Relaxed surfaces of TiW3 (Immm)

Miller indices refer to the conventional cell with roughly a = 3.2 Å, b = 4.5 Å, c = 9.1 Å. A slab's termination, or an adsorbate's site, needn't be the most stable one. Unless it was free, the lattice is the bulk crystal's, which may come from another functional.

A (001) slab with Ti4W2 beyond the crystal's formula (Ti5W5), relaxed in r2SCAN:
10
Lattice="3.159 0 0 0 4.448 0 0 0 23.7562" pbc="T T F"
Ti 0 0 7.466
Ti 1.58 2.224 7.462
W 0 2.224 9.606
W 1.58 0 9.677
W 0 0 11.878
Ti 1.58 2.224 11.878
W 1.58 0 14.079
W 0 2.224 14.15
Ti 0 0 16.29
Ti 1.58 2.224 16.294

A (001) slab with Ti4 beyond the crystal's formula (Ti8W12), relaxed in r2SCAN:
20
Lattice="4.448 0 0 0 6.318 0 0 0 23.7562" pbc="T T F"
Ti 0 0.106 7.441
Ti 0 3.053 7.441
Ti 2.224 4.739 7.386
W 2.224 1.58 7.507
W 2.224 0.001 9.591
W 2.224 3.158 9.591
W 0 4.739 9.645
W 0 1.58 9.708
W 0 0 11.878
Ti 2.224 1.58 11.886
W 0 3.159 11.878
Ti 2.224 4.739 11.87
W 0 4.739 14.048
W 0 1.58 14.111
W 2.224 -0.001 14.165
W 2.224 3.16 14.165
W 2.224 4.739 16.249
Ti 0 3.265 16.315
Ti 0 6.212 16.315
Ti 2.224 1.58 16.37
